Relaxed structures from a DFT study of a free-standing (100) film of 2 cation layers cut from polar orthorhombic (Pca21) Hf0.5Zr0.5O2; polar axis c, Hf and Zr in alternate planes, bare, faces named by its polarization as cut

They can include metastable forms, forms that only their symmetry keeps from distorting, and reference structures, such as a clean host or a free molecule. Many lattices were held, and may come from another functional. Learned potentials proposed many of the starting structures, and made any amorphous part.

A film (2 Hf, 8 O and 2 Zr atoms), relaxed in r2SCAN+rVV10:
12
Lattice="5.0387 0 0 0 5.0614 0 0 0 18.5" pbc="T T F"
O 4.837 0.055 6.992
O 2.487 2.601 6.996
Zr 1.141 3.859 7.809
Hf 3.663 1.328 8.006
O 2.261 0.112 8.787
O 0.029 2.54 8.794
O 4.786 0.106 9.705
O 2.554 2.534 9.71
Hf 1.155 1.314 10.493
Zr 3.679 3.843 10.69
O 2.331 0.041 11.502
O 5.019 2.586 11.508
